Relaxed surfaces of TiZn12S13 (R3)

Miller indices refer to the conventional cell with roughly a = 13.9 Å, c = 9.4 Å. A slab's termination, or an adsorbate's site, needn't be the most stable one. Unless it was free, the lattice is the bulk crystal's, which may come from another functional.

A (52-70) slab (52 S, 4 Ti and 48 Zn atoms, net moment 8 μB), relaxed in RPBE with the first 52 atoms held:
104
Lattice="9.5866 0 0 3.1955 29.3764 0 0 0 20.6762" pbc="T T F"
Zn 6.415 4.529 9.349
Zn 9.592 6.759 9.347
Zn 6.375 11.306 9.338
S 8.767 11.331 9.307
Zn 9.592 13.579 9.347
Zn 6.377 18.081 9.334
S 11.968 27.108 9.342
Ti 3.194 2.26 9.358
S 5.654 2.26 9.358
S 8.8 4.512 9.354
S 2.4 6.778 9.357
Zn 3.22 9.026 9.355
S 5.605 9.038 9.367
S 2.4 13.56 9.358
Zn 3.201 15.818 9.381
S 5.596 15.817 9.36
S 8.772 18.068 9.374
Zn 9.573 20.315 9.368
S 2.381 20.356 9.359
Zn 3.22 22.601 9.371
S 5.605 22.605 9.355
Zn 6.375 24.871 9.376
S 8.767 24.885 9.412
Zn 9.573 27.136 9.373
S 5.571 29.316 9.356
Zn 12.767 29.355 9.362
Zn 6.415 1.134 11.328
S 8.8 1.138 11.312
Zn 9.571 3.404 11.333
S 5.577 5.641 11.299
Zn 3.182 5.669 11.33
S 8.767 7.848 11.313
Zn 6.375 7.887 11.319
S 2.459 10.169 11.315
Ti 9.585 10.169 11.315
Zn 3.22 12.438 11.306
S 5.605 12.422 11.311
Zn 6.397 14.669 11.304
S 8.792 14.687 11.314
S 2.409 16.947 11.324
Zn 9.611 16.935 11.312
Zn 3.18 19.215 11.295
S 5.571 19.24 11.264
Zn 6.397 21.488 11.304
S 8.792 21.469 11.315
Zn 9.592 23.727 11.338
S 11.987 23.726 11.317
Zn 3.182 25.99 11.291
S 5.577 25.977 11.331
Zn 6.377 28.224 11.325
S 8.772 28.265 11.316
S 2.376 3.418 11.369
S 8.883 1.024 7.328
S 2.428 3.37 7.3
S 5.672 5.577 7.339
S 8.86 7.824 7.342
S 2.465 10.08 7.35
S 5.64 12.348 7.333
S 8.839 14.613 7.339
S 5.603 19.092 7.309
S 8.775 21.276 7.321
S 12.144 23.659 7.326
S 5.689 25.883 7.328
S 8.866 28.166 7.345
S 2.442 16.85 7.368
Ti 9.805 23.389 7.739
Zn 6.662 0.798 7.843
Zn 9.793 3.07 7.808
Zn 3.439 5.371 7.814
Zn 9.817 9.855 7.822
Zn 3.419 12.106 7.846
Zn 6.613 14.366 7.843
Zn 6.537 21.112 7.814
Zn 3.462 25.712 7.809
Zn 6.645 27.896 7.846
Zn 6.638 7.594 7.854
Zn 9.801 16.63 7.855
Zn 3.391 18.874 7.867
Zn 6.598 4.198 12.821
Zn 9.805 6.415 12.836
Zn 3.449 8.703 12.836
Zn 9.799 13.255 12.846
Zn 3.457 22.291 12.822
Zn 6.639 24.536 12.838
Zn 9.805 26.802 12.817
Zn 3.425 29.052 12.821
Zn 3.416 1.937 12.859
Zn 6.577 10.972 12.86
Zn 3.371 15.472 12.858
Ti 6.636 17.746 12.924
Zn 9.86 20.076 12.852
S 5.649 2.174 13.332
S 2.444 6.701 13.339
S 5.671 8.925 13.348
S 2.441 13.441 13.332
S 2.5 20.271 13.328
S 5.679 22.515 13.331
S 12.035 27.036 13.306
S 5.648 29.285 13.333
S 8.82 4.409 13.35
S 8.797 11.259 13.377
S 5.605 15.633 13.352
S 8.97 18.018 13.355
S 8.857 24.784 13.356

A (52-70) slab (52 S, 4 Ti and 48 Zn atoms, net moment 8 μB), relaxed in RPBE with the first 52 atoms held:
104
Lattice="9.5866 0 0 3.1955 29.3764 0 0 0 20.6762" pbc="T T F"
S 2.428 3.37 6.05
S 8.883 1.024 6.078
S 5.672 5.577 6.089
S 8.86 7.824 6.092
S 2.465 10.08 6.1
S 5.64 12.348 6.083
S 8.839 14.613 6.089
S 2.442 16.85 6.118
S 5.603 19.092 6.059
S 8.775 21.276 6.071
S 12.144 23.659 6.076
S 5.689 25.883 6.078
S 8.866 28.166 6.095
Ti 9.805 23.389 6.489
Zn 6.662 0.798 6.593
Zn 9.793 3.07 6.558
Zn 3.439 5.371 6.564
Zn 6.638 7.594 6.604
Zn 9.817 9.855 6.572
Zn 3.419 12.106 6.596
Zn 6.613 14.366 6.593
Zn 9.801 16.63 6.605
Zn 3.391 18.874 6.617
Zn 6.537 21.112 6.564
Zn 3.462 25.712 6.559
Zn 6.645 27.896 6.596
Ti 3.194 2.26 8.108
S 5.654 2.26 8.108
Zn 6.415 4.529 8.099
S 8.8 4.512 8.104
S 2.4 6.778 8.107
Zn 9.592 6.759 8.097
Zn 3.22 9.026 8.105
S 5.605 9.038 8.117
Zn 6.375 11.306 8.088
S 8.767 11.331 8.057
S 2.4 13.56 8.108
Zn 9.592 13.579 8.097
Zn 3.201 15.818 8.131
S 5.596 15.817 8.11
Zn 6.377 18.081 8.084
S 8.772 18.068 8.124
Zn 9.573 20.315 8.118
S 2.381 20.356 8.109
Zn 3.22 22.601 8.121
S 5.605 22.605 8.105
Zn 6.375 24.871 8.126
Zn 9.573 27.136 8.123
S 11.968 27.108 8.092
S 5.571 29.316 8.106
Zn 12.767 29.355 8.112
S 8.767 24.885 8.162
S 5.584 19.224 10.036
S 8.78 1.141 10.069
S 2.357 3.433 10.121
S 5.568 5.661 10.061
S 8.772 7.872 10.079
S 2.428 10.178 10.08
S 5.58 12.469 10.053
S 8.776 14.714 10.073
S 2.367 16.979 10.078
S 8.776 21.483 10.08
S 11.978 23.753 10.071
S 5.574 25.998 10.085
S 8.775 28.27 10.085
Zn 6.382 1.162 10.178
Zn 9.541 3.423 10.177
Zn 3.163 5.7 10.173
Zn 6.37 7.925 10.169
Ti 9.548 10.213 10.15
Zn 3.184 12.463 10.155
Zn 6.377 14.767 10.164
Zn 9.515 16.992 10.178
Zn 3.174 19.261 10.151
Zn 6.363 21.503 10.159
Zn 9.564 23.765 10.162
Zn 3.166 26.023 10.156
Zn 6.367 28.263 10.172
Zn 3.382 1.984 11.627
Zn 6.571 4.236 11.595
Zn 9.787 6.447 11.612
Zn 3.423 8.738 11.608
Zn 6.532 11.043 11.62
Zn 9.759 13.301 11.633
Zn 3.313 15.525 11.612
Zn 9.841 20.127 11.628
Zn 3.425 22.345 11.597
Zn 6.615 24.574 11.606
Zn 9.789 26.828 11.603
Zn 3.402 29.089 11.596
Ti 6.624 17.773 11.726
S 5.613 2.217 12.141
S 5.642 8.987 12.147
S 2.404 13.492 12.139
S 2.475 20.324 12.143
S 5.645 22.559 12.14
S 12.015 27.077 12.13
S 5.622 29.329 12.141
S 8.79 4.447 12.159
S 2.423 6.737 12.152
S 8.744 11.321 12.197
S 5.545 15.689 12.179
S 8.946 18.08 12.206
S 8.831 24.815 12.16

A (52-70) slab with H added as an adsorbate (1 H, 52 S, 4 Ti and 48 Zn atoms, net moment 7 μB), relaxed in RPBE with the first 52 atoms held:
105
Lattice="9.5866 0 0 3.1955 29.3764 0 0 0 20.6762" pbc="T T F"
S 8.797 11.259 6.049
S 5.649 2.174 6.094
S 8.82 4.409 6.076
S 2.444 6.701 6.087
S 5.671 8.925 6.078
S 2.441 13.441 6.094
S 5.605 15.633 6.074
S 8.97 18.018 6.071
S 2.5 20.271 6.098
S 5.679 22.515 6.096
S 8.857 24.784 6.07
S 12.035 27.036 6.121
S 5.648 29.285 6.093
Ti 6.636 17.746 6.502
Zn 3.416 1.937 6.567
Zn 6.598 4.198 6.605
Zn 9.805 6.415 6.59
Zn 3.449 8.703 6.59
Zn 6.577 10.972 6.566
Zn 9.799 13.255 6.58
Zn 3.371 15.472 6.568
Zn 9.86 20.076 6.574
Zn 3.457 22.291 6.604
Zn 6.639 24.536 6.589
Zn 9.805 26.802 6.609
Zn 3.425 29.052 6.605
Zn 6.415 1.134 8.098
S 8.8 1.138 8.114
S 2.376 3.418 8.057
Zn 9.571 3.404 8.094
S 5.577 5.641 8.128
Zn 3.182 5.669 8.096
S 8.767 7.848 8.113
Zn 6.375 7.887 8.107
S 2.459 10.169 8.111
Ti 9.585 10.169 8.111
Zn 3.22 12.438 8.12
S 5.605 12.422 8.116
Zn 6.397 14.669 8.123
S 8.792 14.687 8.112
S 2.409 16.947 8.102
Zn 9.611 16.935 8.114
Zn 3.18 19.215 8.131
Zn 6.397 21.488 8.122
S 8.792 21.469 8.111
Zn 9.592 23.727 8.088
S 11.987 23.726 8.109
Zn 3.182 25.99 8.135
S 5.577 25.977 8.095
Zn 6.377 28.224 8.101
S 8.772 28.265 8.11
S 5.571 19.24 8.162
S 5.633 2.272 10.087
S 8.777 4.538 10.072
S 2.387 6.815 10.066
S 5.593 9.058 10.073
S 8.757 11.346 10.127
S 2.378 13.581 10.068
S 5.575 15.832 10.07
S 8.774 18.105 10.061
S 2.374 20.351 10.09
Zn 9.566 20.376 10.148
Zn 3.15 22.623 10.137
S 5.561 22.62 10.073
S 8.791 24.847 10.073
Zn 6.369 24.898 10.148
S 11.96 27.14 10.082
S 5.579 29.349 10.084
Zn 9.567 0.027 10.167
Ti 3.168 2.311 10.152
Zn 6.38 4.556 10.177
Zn 9.57 6.8 10.18
Zn 3.195 9.076 10.176
Zn 6.352 11.339 10.188
Zn 9.558 13.613 10.182
Zn 3.174 15.848 10.164
Zn 6.362 18.112 10.162
Zn 9.543 27.152 10.152
Zn 6.637 0.825 11.607
Zn 9.757 3.127 11.644
Zn 3.397 5.427 11.638
Zn 6.609 7.631 11.6
Zn 9.787 9.897 11.633
Zn 3.386 12.156 11.602
Zn 6.581 14.411 11.609
Zn 9.771 16.682 11.599
Zn 3.385 18.906 11.611
Zn 6.509 21.16 11.621
Zn 3.432 25.748 11.62
Zn 6.617 27.931 11.61
S 5.632 5.623 12.145
S 8.829 7.869 12.148
S 2.432 10.135 12.142
S 8.804 14.669 12.148
S 2.411 16.894 12.134
S 8.753 21.43 12.086
Ti 9.636 23.647 12.056
S 12.022 23.722 12.091
S 5.652 25.92 12.147
S 8.838 28.198 12.138
S 8.854 1.077 12.157
S 2.384 3.437 12.195
S 5.604 12.399 12.153
S 5.6 19.132 12.166
H 9.188 24.299 13.591

A (52-70) slab with H added as an adsorbate (1 H, 52 S, 4 Ti and 48 Zn atoms, net moment 7 μB), relaxed in RPBE with the first 52 atoms held:
105
Lattice="9.5866 0 0 3.1955 29.3764 0 0 0 20.6762" pbc="T T F"
S 8.797 11.259 6.049
S 5.649 2.174 6.094
S 8.82 4.409 6.076
S 2.444 6.701 6.087
S 5.671 8.925 6.078
S 2.441 13.441 6.094
S 5.605 15.633 6.074
S 8.97 18.018 6.071
S 2.5 20.271 6.098
S 5.679 22.515 6.096
S 8.857 24.784 6.07
S 12.035 27.036 6.121
S 5.648 29.285 6.093
Ti 6.636 17.746 6.502
Zn 3.416 1.937 6.567
Zn 6.598 4.198 6.605
Zn 9.805 6.415 6.59
Zn 3.449 8.703 6.59
Zn 6.577 10.972 6.566
Zn 9.799 13.255 6.58
Zn 3.371 15.472 6.568
Zn 9.86 20.076 6.574
Zn 3.457 22.291 6.604
Zn 6.639 24.536 6.589
Zn 9.805 26.802 6.609
Zn 3.425 29.052 6.605
Zn 6.415 1.134 8.098
S 8.8 1.138 8.114
S 2.376 3.418 8.057
Zn 9.571 3.404 8.094
S 5.577 5.641 8.128
Zn 3.182 5.669 8.096
S 8.767 7.848 8.113
Zn 6.375 7.887 8.107
S 2.459 10.169 8.111
Ti 9.585 10.169 8.111
Zn 3.22 12.438 8.12
S 5.605 12.422 8.116
Zn 6.397 14.669 8.123
S 8.792 14.687 8.112
S 2.409 16.947 8.102
Zn 9.611 16.935 8.114
Zn 3.18 19.215 8.131
Zn 6.397 21.488 8.122
S 8.792 21.469 8.111
Zn 9.592 23.727 8.088
S 11.987 23.726 8.109
Zn 3.182 25.99 8.135
S 5.577 25.977 8.095
Zn 6.377 28.224 8.101
S 8.772 28.265 8.11
S 5.571 19.24 8.162
S 8.777 24.863 10.031
H 1.114 2.238 10.106
S 5.494 2.269 10.072
S 8.754 4.538 10.069
S 2.389 6.807 10.073
S 5.597 9.06 10.072
S 8.761 11.348 10.12
S 2.381 13.579 10.066
S 5.575 15.831 10.066
S 8.779 18.115 10.054
S 2.375 20.345 10.094
S 5.557 22.611 10.075
Zn 6.364 24.891 10.141
S 11.961 27.122 10.084
Zn 9.549 27.156 10.149
S 5.581 29.301 10.103
Zn 9.543 0.052 10.212
Zn 6.367 4.519 10.18
Zn 9.557 6.768 10.196
Zn 3.199 9.065 10.18
Zn 6.353 11.336 10.188
Zn 9.563 13.617 10.181
Zn 3.174 15.848 10.162
Zn 6.371 18.109 10.16
Zn 9.564 20.415 10.176
Zn 3.118 22.635 10.163
Ti 2.905 2.343 10.282
Zn 9.876 2.959 11.426
Zn 6.579 0.868 11.581
Zn 3.466 5.463 11.633
Zn 6.635 7.64 11.596
Zn 9.801 9.899 11.628
Zn 3.394 12.158 11.6
Zn 6.585 14.413 11.604
Zn 9.767 16.687 11.587
Zn 3.382 18.89 11.602
Zn 6.484 21.154 11.621
Zn 3.435 25.76 11.625
Zn 6.656 27.898 11.612
Ti 9.798 23.396 11.716
S 2.442 10.138 12.14
S 8.805 14.671 12.144
S 2.406 16.883 12.134
S 8.853 28.193 12.143
S 8.772 1.06 12.198
S 5.679 5.636 12.155
S 8.847 7.882 12.152
S 5.611 12.401 12.152
S 5.593 19.116 12.165
S 8.717 21.32 12.193
S 12.12 23.708 12.189
S 5.66 25.907 12.151
S 2.469 3.499 12.316

A (52-70) slab with H added as an adsorbate (1 H, 52 S, 4 Ti and 48 Zn atoms, net moment 7 μB), relaxed in RPBE with the first 52 atoms held:
105
Lattice="9.5866 0 0 3.1955 29.3764 0 0 0 20.6762" pbc="T T F"
S 2.428 3.37 6.05
S 8.883 1.024 6.078
S 5.672 5.577 6.089
S 8.86 7.824 6.092
S 2.465 10.08 6.1
S 5.64 12.348 6.083
S 8.839 14.613 6.089
S 2.442 16.85 6.118
S 5.603 19.092 6.059
S 8.775 21.276 6.071
S 12.144 23.659 6.076
S 5.689 25.883 6.078
S 8.866 28.166 6.095
Ti 9.805 23.389 6.489
Zn 6.662 0.798 6.593
Zn 9.793 3.07 6.558
Zn 3.439 5.371 6.564
Zn 6.638 7.594 6.604
Zn 9.817 9.855 6.572
Zn 3.419 12.106 6.596
Zn 6.613 14.366 6.593
Zn 9.801 16.63 6.605
Zn 3.391 18.874 6.617
Zn 6.537 21.112 6.564
Zn 3.462 25.712 6.559
Zn 6.645 27.896 6.596
Ti 3.194 2.26 8.108
S 5.654 2.26 8.108
Zn 6.415 4.529 8.099
S 8.8 4.512 8.104
S 2.4 6.778 8.107
Zn 9.592 6.759 8.097
Zn 3.22 9.026 8.105
S 5.605 9.038 8.117
Zn 6.375 11.306 8.088
S 8.767 11.331 8.057
S 2.4 13.56 8.108
Zn 9.592 13.579 8.097
Zn 3.201 15.818 8.131
S 5.596 15.817 8.11
Zn 6.377 18.081 8.084
S 8.772 18.068 8.124
Zn 9.573 20.315 8.118
S 2.381 20.356 8.109
Zn 3.22 22.601 8.121
S 5.605 22.605 8.105
Zn 6.375 24.871 8.126
Zn 9.573 27.136 8.123
S 11.968 27.108 8.092
S 5.571 29.316 8.106
Zn 12.767 29.355 8.112
S 8.767 24.885 8.162
S 5.581 5.676 10.049
S 5.581 19.23 10.034
S 8.786 1.149 10.07
S 2.364 3.427 10.116
S 8.817 7.999 10.05
S 2.468 10.144 10.098
H 10.302 12.122 10.1
S 5.587 12.46 10.052
S 8.774 14.717 10.079
S 2.367 16.974 10.086
S 8.778 21.488 10.079
S 11.981 23.757 10.071
S 5.577 26.002 10.085
S 8.779 28.274 10.085
Zn 6.389 1.164 10.183
Zn 9.544 3.434 10.18
Zn 3.173 5.698 10.162
Zn 6.411 7.947 10.153
Zn 3.161 12.486 10.196
Zn 6.398 14.764 10.169
Zn 9.511 16.972 10.186
Zn 3.166 19.248 10.154
Zn 6.366 21.503 10.16
Zn 9.568 23.762 10.166
Zn 3.169 26.022 10.158
Zn 6.372 28.262 10.178
Ti 9.605 10.472 10.275
Zn 9.879 13.128 11.431
Zn 3.393 1.984 11.629
Zn 6.574 4.25 11.585
Zn 9.766 6.515 11.557
Zn 3.424 8.667 11.611
Zn 6.476 10.998 11.602
Zn 3.314 15.526 11.638
Zn 9.843 20.13 11.632
Zn 3.429 22.342 11.595
Zn 6.619 24.576 11.607
Zn 9.792 26.83 11.605
Zn 3.406 29.094 11.597
Ti 6.637 17.784 11.714
S 5.623 2.229 12.14
S 8.791 4.503 12.131
S 2.478 20.328 12.143
S 5.648 22.564 12.14
S 12.018 27.083 12.13
S 5.627 29.333 12.143
S 2.403 6.693 12.15
S 5.629 8.938 12.151
S 2.452 13.502 12.212
S 5.558 15.713 12.17
S 8.95 18.089 12.211
S 8.835 24.819 12.16
S 8.662 11.244 12.315

A (52-70) slab with H added as an adsorbate (1 H, 52 S, 4 Ti and 48 Zn atoms, net moment 7 μB), relaxed in RPBE with the first 52 atoms held:
105
Lattice="9.5866 0 0 3.1955 29.3764 0 0 0 20.6762" pbc="T T F"
S 8.797 11.259 6.049
S 5.649 2.174 6.094
S 8.82 4.409 6.076
S 2.444 6.701 6.087
S 5.671 8.925 6.078
S 2.441 13.441 6.094
S 5.605 15.633 6.074
S 8.97 18.018 6.071
S 2.5 20.271 6.098
S 5.679 22.515 6.096
S 8.857 24.784 6.07
S 12.035 27.036 6.121
S 5.648 29.285 6.093
Ti 6.636 17.746 6.502
Zn 3.416 1.937 6.567
Zn 6.598 4.198 6.605
Zn 9.805 6.415 6.59
Zn 3.449 8.703 6.59
Zn 6.577 10.972 6.566
Zn 9.799 13.255 6.58
Zn 3.371 15.472 6.568
Zn 9.86 20.076 6.574
Zn 3.457 22.291 6.604
Zn 6.639 24.536 6.589
Zn 9.805 26.802 6.609
Zn 3.425 29.052 6.605
Zn 6.415 1.134 8.098
S 8.8 1.138 8.114
S 2.376 3.418 8.057
Zn 9.571 3.404 8.094
S 5.577 5.641 8.128
Zn 3.182 5.669 8.096
S 8.767 7.848 8.113
Zn 6.375 7.887 8.107
S 2.459 10.169 8.111
Ti 9.585 10.169 8.111
Zn 3.22 12.438 8.12
S 5.605 12.422 8.116
Zn 6.397 14.669 8.123
S 8.792 14.687 8.112
S 2.409 16.947 8.102
Zn 9.611 16.935 8.114
Zn 3.18 19.215 8.131
Zn 6.397 21.488 8.122
S 8.792 21.469 8.111
Zn 9.592 23.727 8.088
S 11.987 23.726 8.109
Zn 3.182 25.99 8.135
S 5.577 25.977 8.095
Zn 6.377 28.224 8.101
S 8.772 28.265 8.11
S 5.571 19.24 8.162
S 8.783 24.872 10.031
Ti 3.176 2.296 10.137
S 5.619 2.261 10.101
S 8.818 4.467 10.09
S 2.387 6.808 10.062
S 5.598 9.058 10.072
S 8.764 11.347 10.114
S 2.383 13.581 10.066
S 5.577 15.833 10.066
S 8.782 18.119 10.053
S 2.38 20.352 10.094
S 5.564 22.62 10.077
Zn 6.37 24.904 10.146
S 11.972 27.157 10.074
S 5.581 29.366 10.065
Zn 9.525 0.11 10.194
Zn 6.466 4.58 10.174
Zn 9.552 6.704 10.202
Zn 3.201 9.049 10.187
Zn 6.352 11.327 10.188
Zn 9.567 13.614 10.181
Zn 3.176 15.846 10.164
Zn 6.375 18.108 10.163
Zn 9.568 20.418 10.177
Zn 3.125 22.642 10.164
Zn 9.555 27.168 10.153
Zn 3.475 5.405 11.582
Zn 6.636 7.632 11.602
Zn 9.802 9.877 11.617
Zn 3.395 12.152 11.599
Zn 6.586 14.41 11.603
Zn 9.769 16.687 11.587
Zn 3.384 18.893 11.602
Zn 6.488 21.158 11.621
Zn 3.429 25.789 11.619
Zn 6.628 27.957 11.612
Zn 6.664 0.829 11.661
Ti 9.798 23.403 11.715
S 2.436 3.405 12.01
S 5.675 5.628 12.137
S 8.85 7.87 12.137
S 2.441 10.137 12.136
S 5.613 12.4 12.148
S 8.807 14.671 12.141
S 2.408 16.886 12.133
S 5.655 25.949 12.137
S 8.835 28.191 12.145
S 8.858 1.074 12.169
S 5.596 19.122 12.163
S 8.722 21.325 12.194
S 12.12 23.733 12.178
Zn 9.457 3.398 12.314
H 9.105 4.295 13.534

A (52-70) slab (52 S, 4 Ti and 48 Zn atoms, net moment 8 μB), relaxed in RPBE with the first 52 atoms held:
104
Lattice="9.5866 0 0 3.1955 29.3764 0 0 0 20.6762" pbc="T T F"
S 8.797 11.259 6.049
S 5.649 2.174 6.094
S 8.82 4.409 6.076
S 2.444 6.701 6.087
S 5.671 8.925 6.078
S 2.441 13.441 6.094
S 5.605 15.633 6.074
S 8.97 18.018 6.071
S 2.5 20.271 6.098
S 5.679 22.515 6.096
S 8.857 24.784 6.07
S 12.035 27.036 6.121
S 5.648 29.285 6.093
Ti 6.636 17.746 6.502
Zn 3.416 1.937 6.567
Zn 6.598 4.198 6.605
Zn 9.805 6.415 6.59
Zn 3.449 8.703 6.59
Zn 6.577 10.972 6.566
Zn 9.799 13.255 6.58
Zn 3.371 15.472 6.568
Zn 9.86 20.076 6.574
Zn 3.457 22.291 6.604
Zn 6.639 24.536 6.589
Zn 9.805 26.802 6.609
Zn 3.425 29.052 6.605
Zn 6.415 1.134 8.098
S 8.8 1.138 8.114
S 2.376 3.418 8.057
Zn 9.571 3.404 8.094
S 5.577 5.641 8.128
Zn 3.182 5.669 8.096
S 8.767 7.848 8.113
Zn 6.375 7.887 8.107
S 2.459 10.169 8.111
Ti 9.585 10.169 8.111
Zn 3.22 12.438 8.12
S 5.605 12.422 8.116
Zn 6.397 14.669 8.123
S 8.792 14.687 8.112
S 2.409 16.947 8.102
Zn 9.611 16.935 8.114
Zn 3.18 19.215 8.131
Zn 6.397 21.488 8.122
S 8.792 21.469 8.111
Zn 9.592 23.727 8.088
S 11.987 23.726 8.109
Zn 3.182 25.99 8.135
S 5.577 25.977 8.095
Zn 6.377 28.224 8.101
S 8.772 28.265 8.11
S 5.571 19.24 8.162
S 8.779 24.869 10.033
S 5.635 2.271 10.089
S 8.778 4.538 10.073
S 2.387 6.814 10.066
S 5.592 9.057 10.073
S 8.755 11.346 10.128
S 2.376 13.578 10.068
S 5.573 15.83 10.07
S 8.777 18.115 10.056
S 2.374 20.349 10.096
S 5.561 22.617 10.077
Zn 6.365 24.896 10.145
S 11.963 27.131 10.092
Zn 9.541 27.157 10.149
S 5.581 29.351 10.083
Zn 9.568 0.024 10.166
Ti 3.169 2.314 10.153
Zn 6.38 4.557 10.176
Zn 9.57 6.802 10.178
Zn 3.194 9.078 10.175
Zn 6.352 11.339 10.188
Zn 9.556 13.613 10.181
Zn 3.172 15.845 10.162
Zn 6.367 18.109 10.158
Zn 9.562 20.406 10.175
Zn 3.127 22.632 10.162
Zn 6.644 0.831 11.609
Zn 9.76 3.128 11.644
Zn 3.398 5.428 11.637
Zn 6.61 7.632 11.599
Zn 9.786 9.898 11.632
Zn 3.385 12.155 11.602
Zn 6.58 14.409 11.608
Zn 9.763 16.685 11.591
Zn 3.381 18.891 11.605
Zn 6.486 21.155 11.627
Zn 3.44 25.76 11.638
Zn 6.623 27.937 11.604
Ti 9.788 23.415 11.74
S 5.633 5.623 12.145
S 8.829 7.868 12.148
S 2.431 10.133 12.143
S 8.801 14.67 12.147
S 2.403 16.884 12.135
S 8.843 28.201 12.143
S 8.859 1.076 12.158
S 2.386 3.437 12.198
S 5.602 12.397 12.154
S 5.592 19.12 12.167
S 8.719 21.328 12.189
S 12.118 23.715 12.186
S 5.665 25.925 12.153
